Relaxed structures from a DFT study of Pb on Ge's site at the coherent twin boundary on (111) in Ge (Fd-3m)

They can include metastable forms, forms that only their symmetry keeps from distorting, and reference structures, such as a clean host or a free molecule. Many lattices were held, and may come from another functional. Learned potentials proposed many of the starting structures, and made any amorphous part.

A periodic cell with the fault and a point defect at one site (239 Ge and 1 Pb atoms), relaxed in r2SCAN:
240
Lattice="12.0491 -6.9566 0 0 13.9131 0 0 0 32.8123" pbc="T T T"
Ge 6.032 -3.481 2.449
Pb 0.001 0.001 2.446
Ge 8.034 0 2.446
Ge 6.019 3.475 2.449
Ge 0.001 6.965 2.449
Ge 4.017 6.957 2.446
Ge 10.022 -3.435 2.452
Ge 4.064 -0.005 2.452
Ge 10.014 3.441 2.452
Ge 2.028 3.522 2.452
Ge 7.987 6.952 2.452
Ge 2.036 10.397 2.451
Ge 8.038 -4.64 3.272
Ge 2.156 -1.243 3.328
Ge 6.056 -1.167 3.269
Ge 10.036 -1.129 3.269
Ge 4.014 2.317 3.272
Ge 8.012 2.298 3.269
Ge 0.001 2.489 3.328
Ge 9.897 5.714 3.328
Ge 2.017 5.828 3.27
Ge 5.997 5.789 3.269
Ge 0.001 9.281 3.272
Ge 4.04 9.255 3.269
Ge 8.03 -4.634 5.729
Ge 6.027 -1.161 5.728
Ge 10.043 -1.154 5.728
Ge 4.019 2.322 5.729
Ge 8.029 2.32 5.728
Ge 2.007 5.802 5.728
Ge 6.022 5.796 5.728
Ge 0 9.273 5.729
Ge 4.021 9.276 5.728
Ge 2.036 -1.175 5.763
Ge 0 2.352 5.763
Ge 10.013 5.782 5.762
Ge 10.039 -5.794 6.546
Ge 2.012 1.162 6.546
Ge 0.001 11.592 6.546
Ge 4.037 -2.328 6.583
Ge 8.037 -2.314 6.552
Ge 6.026 1.157 6.552
Ge 10.038 1.163 6.552
Ge 4.014 4.642 6.552
Ge 8.014 4.628 6.583
Ge 0.001 4.662 6.582
Ge 2.014 8.119 6.552
Ge 6.025 8.114 6.552
Ge 10.042 -5.794 9.026
Ge 8.036 -2.316 9.031
Ge 2.009 1.162 9.027
Ge 6.024 1.16 9.032
Ge 10.041 1.165 9.032
Ge 4.015 4.641 9.032
Ge 2.011 8.121 9.031
Ge 6.027 8.117 9.032
Ge 0.001 11.596 9.027
Ge 4.029 -2.323 9.052
Ge 8.022 4.633 9.052
Ge 0.001 4.654 9.052
Ge 2.01 -1.159 9.849
Ge 0 2.324 9.849
Ge 10.039 5.798 9.849
Ge 8.034 -4.635 9.852
Ge 6.031 -1.156 9.861
Ge 10.037 -1.152 9.861
Ge 4.015 2.321 9.852
Ge 8.03 2.315 9.861
Ge 2.013 5.804 9.861
Ge 6.018 5.801 9.862
Ge 0.001 9.278 9.852
Ge 4.019 9.271 9.861
Ge 8.035 -4.635 12.307
Ge 2.009 -1.157 12.305
Ge 6.029 -1.155 12.314
Ge 10.039 -1.154 12.314
Ge 0.001 2.321 12.305
Ge 4.017 2.322 12.307
Ge 8.034 2.318 12.314
Ge 2.013 5.802 12.314
Ge 6.023 5.802 12.314
Ge 10.042 5.8 12.304
Ge 0.001 9.279 12.307
Ge 4.018 9.275 12.314
Ge 6.026 -3.476 13.124
Ge 10.042 -3.476 13.123
Ge 0.001 0.002 13.122
Ge 4.016 0.002 13.124
Ge 8.033 0.003 13.135
Ge 2.008 3.481 13.124
Ge 6.024 3.48 13.125
Ge 10.042 3.481 13.124
Ge 0.001 6.96 13.124
Ge 4.017 6.959 13.135
Ge 8.034 6.959 13.123
Ge 2.009 10.438 13.124
Ge 6.026 -3.476 15.581
Ge 10.042 -3.477 15.581
Ge 0.001 0.002 15.58
Ge 4.016 0.002 15.581
Ge 8.033 0.002 15.588
Ge 2.009 3.48 15.581
Ge 6.025 3.48 15.581
Ge 10.042 3.481 15.581
Ge 0.001 6.959 15.581
Ge 4.017 6.959 15.588
Ge 8.034 6.959 15.581
Ge 2.009 10.437 15.581
Ge 10.041 -5.796 16.398
Ge 4.017 -2.317 16.397
Ge 8.033 -2.318 16.399
Ge 2.008 1.161 16.398
Ge 6.023 1.161 16.399
Ge 10.042 1.162 16.399
Ge 0 4.639 16.397
Ge 4.016 4.638 16.399
Ge 8.033 4.639 16.397
Ge 2.007 8.118 16.399
Ge 6.026 8.118 16.399
Ge 0 11.596 16.398
Ge 10.041 -5.797 18.855
Ge 4.016 -2.318 18.854
Ge 8.033 -2.32 18.855
Ge 2.008 1.16 18.855
Ge 6.024 1.16 18.855
Ge 10.042 1.16 18.855
Ge 0 4.637 18.854
Ge 4.017 4.637 18.855
Ge 8.034 4.638 18.854
Ge 2.007 8.117 18.855
Ge 6.026 8.117 18.854
Ge 0 11.595 18.855
Ge 8.033 -4.638 19.672
Ge 2.008 -1.16 19.671
Ge 6.025 -1.159 19.668
Ge 10.04 -1.16 19.668
Ge 0 2.319 19.671
Ge 4.016 2.319 19.672
Ge 8.033 2.318 19.668
Ge 2.008 5.797 19.668
Ge 6.024 5.798 19.668
Ge 10.041 5.797 19.672
Ge 0 9.276 19.672
Ge 4.016 9.275 19.668
Ge 8.033 -4.639 22.126
Ge 2.008 -1.16 22.126
Ge 6.025 -1.159 22.122
Ge 10.04 -1.161 22.122
Ge 0 2.317 22.126
Ge 4.017 2.318 22.126
Ge 8.034 2.317 22.122
Ge 2.01 5.795 22.122
Ge 6.025 5.797 22.122
Ge 10.042 5.796 22.126
Ge 0 9.274 22.126
Ge 4.016 9.274 22.122
Ge 10.04 -3.479 22.945
Ge 4.017 -0.002 22.945
Ge 8.032 -0.002 22.945
Ge 2.008 3.477 22.945
Ge 6.027 3.478 22.94
Ge 10.04 3.476 22.945
Ge -0.001 6.952 22.94
Ge 4.016 6.955 22.945
Ge 8.032 6.955 22.945
Ge 2.008 10.433 22.945
Ge 6.021 10.435 22.94
Ge 0 13.911 22.949
Ge 10.04 -3.48 25.422
Ge 4.017 -0.002 25.422
Ge 8.032 -0.003 25.423
Ge 2.008 3.476 25.422
Ge 6.03 3.479 25.415
Ge 10.04 3.475 25.422
Ge 0 6.948 25.415
Ge 4.016 6.954 25.423
Ge 8.031 6.954 25.422
Ge 2.008 10.431 25.422
Ge 6.019 10.436 25.415
Ge 0 13.911 25.427
Ge 6.025 -1.161 26.244
Ge 10.041 -1.162 26.244
Ge 0 2.319 26.244
Ge 4.024 2.321 26.23
Ge 8.033 2.317 26.244
Ge 2.009 5.795 26.244
Ge 6.025 5.795 26.244
Ge 10.039 5.794 26.244
Ge 0 9.265 26.23
Ge 4.016 9.273 26.244
Ge 8.026 9.278 26.23
Ge 2.01 12.75 26.244
Ge 6.024 -1.16 28.701
Ge 10.039 -1.163 28.701
Ge -0.001 2.318 28.699
Ge 4.029 2.324 28.679
Ge 8.033 2.316 28.7
Ge 2.009 5.794 28.701
Ge 6.024 5.796 28.701
Ge 10.039 5.794 28.698
Ge -0.001 9.257 28.679
Ge 4.015 9.272 28.701
Ge 8.019 9.281 28.679
Ge 2.009 12.75 28.698
Ge 8.032 -2.321 29.518
Ge 2.028 1.168 29.489
Ge 6.025 1.159 29.518
Ge 10.042 1.156 29.518
Ge 0 4.636 29.519
Ge 4.018 4.635 29.518
Ge 8.032 4.635 29.519
Ge 2.008 8.113 29.518
Ge 6.024 8.115 29.518
Ge 10.021 8.125 29.489
Ge 0 11.57 29.489
Ge 4.017 11.592 29.519
Ge 10.018 -5.785 31.937
Ge 2.03 1.171 31.938
Ge 0 11.567 31.937
Ge 4.021 -2.323 31.978
Ge 8.035 -2.32 31.978
Ge 6.022 1.157 31.978
Ge 10.041 1.161 31.978
Ge 0 4.641 31.979
Ge 4.014 4.636 31.978
Ge 8.028 4.634 31.978
Ge 2.009 8.117 31.978
Ge 6.027 8.113 31.978
Ge 0 -0.001 32.617
Ge 6.03 -3.481 32.801
Ge 10.046 -3.478 32.8
Ge 4.016 -0.005 32.801
Ge 8.033 0 32.798
Ge 2.005 3.479 32.801
Ge 6.021 3.475 32.801
Ge 10.038 3.48 32.801
Ge 0.001 6.961 32.801
Ge 4.018 6.956 32.798
Ge 8.034 6.951 32.8
Ge 2.012 10.437 32.8

A periodic cell with the fault and a point defect at one site (239 Ge and 1 Pb atoms), relaxed in r2SCAN:
240
Lattice="12.0491 -6.9566 0 0 13.9131 0 0 0 32.8123" pbc="T T T"
Ge 6.021 -3.476 2.449
Ge 6.028 3.48 2.449
Ge 0 6.952 2.449
Ge 10.037 -3.481 2.451
Ge 4.016 0.004 2.451
Ge 8.033 0 2.453
Ge 2.012 3.475 2.451
Ge 10.045 3.476 2.451
Ge 4.016 6.956 2.453
Ge 8.033 6.961 2.451
Ge 2.004 10.433 2.451
Ge 0 0 2.633
Ge 8.029 -4.635 3.272
Ge 2.031 -1.172 3.312
Ge 6.024 -1.158 3.271
Ge 10.041 -1.162 3.271
Ge 0.001 2.345 3.312
Ge 4.021 2.322 3.272
Ge 8.035 2.32 3.272
Ge 2.009 5.795 3.271
Ge 6.027 5.799 3.271
Ge 10.019 5.785 3.312
Ge 0.001 9.27 3.272
Ge 4.015 9.277 3.271
Ge 8.032 -4.638 5.729
Ge 6.025 -1.161 5.729
Ge 10.042 -1.158 5.729
Ge 4.016 2.319 5.729
Ge 8.031 2.319 5.729
Ge 2.007 5.798 5.729
Ge 6.023 5.795 5.729
Ge 0 9.274 5.729
Ge 4.017 9.275 5.729
Ge 2.027 -1.171 5.757
Ge 0 2.341 5.758
Ge 10.021 5.786 5.758
Ge 10.04 -5.796 6.553
Ge 4.03 -2.326 6.572
Ge 8.035 -2.317 6.551
Ge 2.01 1.16 6.553
Ge 6.025 1.158 6.551
Ge 10.04 1.161 6.551
Ge 4.015 4.639 6.551
Ge 8.02 4.63 6.572
Ge 0 4.653 6.572
Ge 2.01 8.117 6.551
Ge 6.025 8.114 6.551
Ge 0 11.593 6.553
Ge 10.04 -5.796 9.031
Ge 4.024 -2.322 9.044
Ge 8.034 -2.318 9.03
Ge 2.01 1.161 9.031
Ge 6.025 1.159 9.03
Ge 10.041 1.16 9.03
Ge 0.001 4.646 9.044
Ge 4.016 4.639 9.03
Ge 8.026 4.634 9.044
Ge 2.009 8.117 9.03
Ge 6.025 8.116 9.03
Ge 0.001 11.593 9.031
Ge 8.031 -4.637 9.852
Ge 2.009 -1.16 9.851
Ge 6.028 -1.158 9.856
Ge 10.037 -1.157 9.856
Ge 0 2.32 9.851
Ge 4.017 2.319 9.852
Ge 8.032 2.315 9.856
Ge 2.011 5.8 9.856
Ge 6.02 5.799 9.856
Ge 10.039 5.796 9.851
Ge 0 9.274 9.852
Ge 4.017 9.272 9.856
Ge 8.033 -4.636 12.306
Ge 2.009 -1.159 12.305
Ge 6.028 -1.157 12.31
Ge 10.04 -1.158 12.31
Ge 0.001 2.32 12.305
Ge 4.018 2.32 12.306
Ge 8.034 2.318 12.31
Ge 2.012 5.799 12.31
Ge 6.024 5.8 12.31
Ge 10.042 5.798 12.305
Ge 0.001 9.275 12.306
Ge 4.017 9.274 12.31
Ge 6.024 -3.477 13.122
Ge 10.041 -3.478 13.122
Ge 0 0.001 13.122
Ge 4.016 0.001 13.122
Ge 8.033 0.001 13.129
Ge 2.009 3.479 13.122
Ge 6.025 3.479 13.122
Ge 10.042 3.479 13.122
Ge 0 6.956 13.122
Ge 4.017 6.957 13.129
Ge 8.033 6.957 13.122
Ge 2.008 10.435 13.122
Ge 6.025 -3.477 15.579
Ge 10.042 -3.478 15.579
Ge 0.001 0.001 15.579
Ge 4.017 0.001 15.579
Ge 8.034 0.001 15.584
Ge 2.009 3.479 15.579
Ge 6.026 3.479 15.579
Ge 10.042 3.479 15.579
Ge 0.001 6.957 15.579
Ge 4.017 6.957 15.584
Ge 8.034 6.958 15.579
Ge 2.009 10.436 15.579
Ge 10.041 -5.797 16.396
Ge 4.016 -2.318 16.396
Ge 8.033 -2.319 16.396
Ge 2.008 1.16 16.396
Ge 6.024 1.16 16.396
Ge 10.042 1.16 16.396
Ge 0 4.638 16.396
Ge 4.017 4.637 16.396
Ge 8.033 4.638 16.396
Ge 2.007 8.117 16.396
Ge 6.025 8.117 16.396
Ge 0 11.595 16.396
Ge 10.041 -5.797 18.853
Ge 4.016 -2.318 18.853
Ge 8.033 -2.32 18.852
Ge 2.009 1.16 18.853
Ge 6.024 1.161 18.852
Ge 10.042 1.16 18.852
Ge 0 4.637 18.853
Ge 4.017 4.637 18.852
Ge 8.034 4.638 18.853
Ge 2.007 8.116 18.852
Ge 6.026 8.117 18.852
Ge 0 11.594 18.853
Ge 8.033 -4.638 19.67
Ge 2.007 -1.159 19.669
Ge 6.024 -1.159 19.667
Ge 10.04 -1.16 19.667
Ge 0 2.318 19.669
Ge 4.016 2.319 19.67
Ge 8.033 2.318 19.667
Ge 2.009 5.797 19.667
Ge 6.024 5.798 19.667
Ge 10.041 5.797 19.669
Ge 0 9.275 19.67
Ge 4.015 9.275 19.667
Ge 8.033 -4.637 22.125
Ge 2.008 -1.159 22.123
Ge 6.025 -1.157 22.12
Ge 10.04 -1.161 22.12
Ge 0.001 2.319 22.123
Ge 4.018 2.319 22.125
Ge 8.035 2.318 22.12
Ge 2.011 5.796 22.12
Ge 6.026 5.8 22.12
Ge 10.042 5.798 22.123
Ge 0.001 9.275 22.125
Ge 4.015 9.275 22.12
Ge 6.02 -3.476 22.936
Ge 10.041 -3.478 22.944
Ge 0 0 22.946
Ge 4.016 -0.001 22.944
Ge 8.033 -0.001 22.944
Ge 2.007 3.478 22.943
Ge 6.029 3.48 22.936
Ge 10.04 3.478 22.944
Ge 0 6.951 22.936
Ge 4.016 6.956 22.944
Ge 8.033 6.956 22.944
Ge 2.008 10.435 22.943
Ge 6.015 -3.473 25.41
Ge 10.04 -3.48 25.421
Ge 0 -0.001 25.425
Ge 4.016 0.001 25.421
Ge 8.033 -0.001 25.422
Ge 2.009 3.477 25.421
Ge 6.034 3.483 25.41
Ge 10.042 3.477 25.421
Ge 0 6.945 25.41
Ge 4.016 6.956 25.422
Ge 8.032 6.957 25.421
Ge 2.007 10.434 25.421
Ge 8.021 -4.63 26.224
Ge 2.009 -1.16 26.247
Ge 6.024 -1.158 26.243
Ge 10.041 -1.162 26.243
Ge 0.001 2.319 26.247
Ge 4.03 2.326 26.224
Ge 8.036 2.319 26.243
Ge 2.01 5.795 26.243
Ge 6.027 5.799 26.243
Ge 10.041 5.797 26.247
Ge 0.001 9.26 26.224
Ge 4.015 9.276 26.243
Ge 8.013 -4.627 28.671
Ge 2.01 -1.162 28.704
Ge 6.024 -1.157 28.699
Ge 10.038 -1.162 28.699
Ge 0 2.321 28.704
Ge 4.035 2.329 28.67
Ge 8.035 2.317 28.699
Ge 2.01 5.795 28.699
Ge 6.024 5.799 28.699
Ge 10.038 5.795 28.704
Ge -0.001 9.252 28.67
Ge 4.013 9.273 28.699
Ge 10.014 -5.782 29.483
Ge 4.019 -2.321 29.519
Ge 8.029 -2.318 29.519
Ge 2.036 1.175 29.483
Ge 6.027 1.162 29.519
Ge 10.042 1.155 29.519
Ge 0 4.64 29.519
Ge 4.02 4.638 29.519
Ge 8.031 4.636 29.519
Ge 2.008 8.112 29.519
Ge 6.022 8.118 29.519
Ge 0 11.562 29.483
Ge 9.894 -5.713 31.921
Ge 2.154 1.243 31.921
Ge 0 11.424 31.921
Ge 4.012 -2.317 31.978
Ge 8.01 -2.299 31.98
Ge 10.033 1.129 31.98
Ge 6.054 1.167 31.981
Ge 0 4.632 31.979
Ge 8.037 4.64 31.979
Ge 4.038 4.658 31.981
Ge 2.015 8.086 31.98
Ge 5.995 8.124 31.98
Ge 6.018 -3.475 32.801
Ge 10.014 -3.441 32.8
Pb 0 0 32.803
Ge 4.063 0.005 32.8
Ge 8.033 0 32.805
Ge 10.022 3.435 32.8
Ge 2.036 3.516 32.8
Ge 6.032 3.482 32.801
Ge 0 6.949 32.801
Ge 4.017 6.956 32.805
Ge 7.986 6.961 32.8
Ge 2.028 10.392 32.8
